Relaxed structures: Mg3Si2

The outermost plane of Mg on both faces of a (100) film of Mg3Si2 was replaced by Li, Zn or In. The film has 30 atoms in its cell. They relaxed, at the in-plane lattice that an earlier step gave it.

A (100) film of Mg3Si2, about 8 Å thick, relaxed in PBEsol:
30
Lattice="5.2385 0 0 0 13.5677 0 0 0 19.9811" pbc="T T F"
Si 2.381 5.969 6.386
Mg 4.97 5.361 6.708
Si 2.326 0.767 6.853
Mg 2.28 3.378 6.988
Mg 1.013 8.282 6.962
Mg 4.941 1.588 7.583
Si 3.633 7.557 7.73
Mg 0.938 12.163 7.921
Mg 3.629 10.198 8.278
Si 3.568 12.877 8.342
Si 0.318 3.959 9.009
Mg 2.921 5.15 9.257
Si 1.046 9.686 9.297
Mg 0.373 6.83 9.423
Mg 2.202 1.451 9.527
Mg 3.036 8.235 10.454
Mg 4.866 0.047 10.558
Si 4.192 2.902 10.684
Mg 2.317 11.934 10.724
Si 4.92 10.743 10.972
Si 1.671 6.093 11.639
Mg 1.609 3.414 11.703
Mg 4.301 5.379 12.06
Si 1.605 0.773 12.251
Mg 0.298 8.372 12.398
Mg 4.225 1.498 13.019
Mg 2.959 10.162 12.993
Si 2.912 7.551 13.128
Mg 0.268 12.145 13.273
Si 2.857 12.753 13.595

A (100) film of Mg3Si2, about 8 Å thick, with Li for the outermost Mg, relaxed in PBEsol:
30
Lattice="5.2385 0 0 0 13.5677 0 0 0 20.2055" pbc="T T F"
Li 4.763 5.416 6.846
Si 2.097 6.009 7.02
Mg 0.927 8.437 6.956
Mg 2.026 3.373 7.096
Si 1.986 0.787 7.166
Si 3.662 7.656 7.627
Mg 4.637 1.616 7.967
Mg 3.461 10.229 8.238
Mg 0.68 12.138 8.203
Si 3.312 12.861 8.572
Si 0.321 3.968 9.186
Mg 0.577 6.74 9.304
Mg 3.026 4.992 9.389
Si 1.014 9.512 9.476
Mg 1.937 1.483 9.804
Mg 3.301 8.267 10.401
Si 4.224 2.728 10.729
Mg 2.212 11.776 10.817
Mg 4.662 13.524 10.902
Si 4.918 10.752 11.019
Si 1.926 6.077 11.633
Mg 1.777 3.445 11.967
Mg 4.559 5.355 12.002
Mg 0.601 8.4 12.238
Si 1.577 0.872 12.579
Si 3.252 7.571 13.04
Mg 3.213 10.157 13.11
Mg 4.312 1.654 13.25
Si 3.142 12.793 13.185
Li 0.475 12.2 13.359

A (100) film of Mg3Si2, about 8 Å thick, with Zn for the outermost Mg, relaxed in PBEsol:
30
Lattice="5.2385 0 0 0 13.5677 0 0 0 20.2055" pbc="T T F"
Si 2.785 0.759 6.657
Si 2.418 5.883 6.767
Mg 0.185 1.326 7.11
Mg 3.267 3.414 7.074
Mg 1.089 8.185 7.218
Zn 0.105 5.573 7.726
Si 3.734 7.47 7.922
Mg 1.253 12.167 7.936
Si 3.856 12.87 8.28
Mg 3.921 10.119 8.507
Si 0.249 3.437 8.964
Mg 2.389 1.548 9.305
Si 1.289 9.873 9.388
Mg 2.521 5.212 9.462
Mg 0.186 7.381 9.966
Mg 5.052 0.597 10.24
Mg 2.717 11.995 10.743
Si 3.95 3.089 10.817
Mg 2.85 8.332 10.901
Si 4.99 10.221 11.241
Mg 1.317 3.335 11.698
Si 1.383 6.086 11.925
Si 1.505 0.687 12.283
Mg 3.985 5.384 12.269
Zn 5.134 12.357 12.48
Mg 4.149 1.402 12.988
Mg 5.054 8.11 13.096
Mg 1.971 10.198 13.131
Si 2.82 12.667 13.439
Si 2.454 7.543 13.548

A (100) film of Mg3Si2, about 8 Å thick, with In for the outermost Mg, relaxed in PBEsol:
30
Lattice="5.2385 0 0 0 13.5677 0 0 0 20.2055" pbc="T T F"
In 4.729 5.057 6.605
Si 2.166 6.072 6.761
Mg 0.818 8.425 6.906
Si 2.17 0.798 6.988
Mg 2.026 3.405 7.025
Mg 4.762 1.661 7.769
Si 3.61 7.566 7.934
Mg 0.814 12.18 8.04
Mg 3.577 10.245 8.273
Si 3.443 12.929 8.511
Si 0.328 3.932 9.323
Si 1.077 9.602 9.311
Mg 2.998 5.056 9.42
Mg 0.556 6.77 9.362
Mg 2.041 1.52 9.644
Mg 3.198 8.304 10.561
Mg 2.24 11.84 10.785
Mg 4.683 13.554 10.843
Si 4.162 2.818 10.894
Si 4.911 10.716 10.882
Si 1.795 6.145 11.694
Mg 1.661 3.461 11.932
Mg 4.424 5.396 12.166
Si 1.629 0.782 12.272
Mg 0.477 8.444 12.437
Si 3.068 7.582 13.217
Mg 3.212 10.188 13.181
Mg 4.42 1.642 13.299
Si 3.073 12.856 13.445
In 0.509 11.841 13.6
